Relaxed structures from a DFT study of these cases:
- cleavage on the (001) plane of In (I4/mmm); body-centred tetragonal structure
- the (001) surface of In (I4/mmm); body-centred tetragonal structure, cut between atomic planes 2.52 Å apart

They can include metastable forms, forms that only their symmetry keeps from distorting, and reference structures, such as a clean host or a free molecule. Many lattices were held, and may come from another functional. Learned potentials proposed many of the starting structures, and made any amorphous part.

The crystal (In), relaxed in r2SCAN with the lattice free:
{"group": "I4/mmm", "cell": {"a": 3.227, "c": 5.043}, "sites": [["In", "2a", 0, 0, 0]]}

A slab (7 In atoms), relaxed in r2SCAN with the first atom held:
7
Lattice="3.2271 0 0 0 3.2271 0 0 0 27.6" pbc="T T F"
In 0 0 13.815
In 1.614 1.643 6.331
In 3.18 0.032 8.803
In 1.593 1.634 11.288
In 1.591 1.61 16.339
In 0.023 0.002 18.829
In 1.599 1.607 21.302

The crystal (In), relaxed in PBEsol with the lattice free:
{"group": "I4/mmm", "cell": {"a": 3.222, "c": 4.916}, "sites": [["In", "2a", 0, 0, 0]]}

The crystal (In), relaxed in RPBE with the lattice free:
{"group": "I4/mmm", "cell": {"a": 3.437, "c": 4.865}, "sites": [["In", "2a", 0, 0, 0]]}
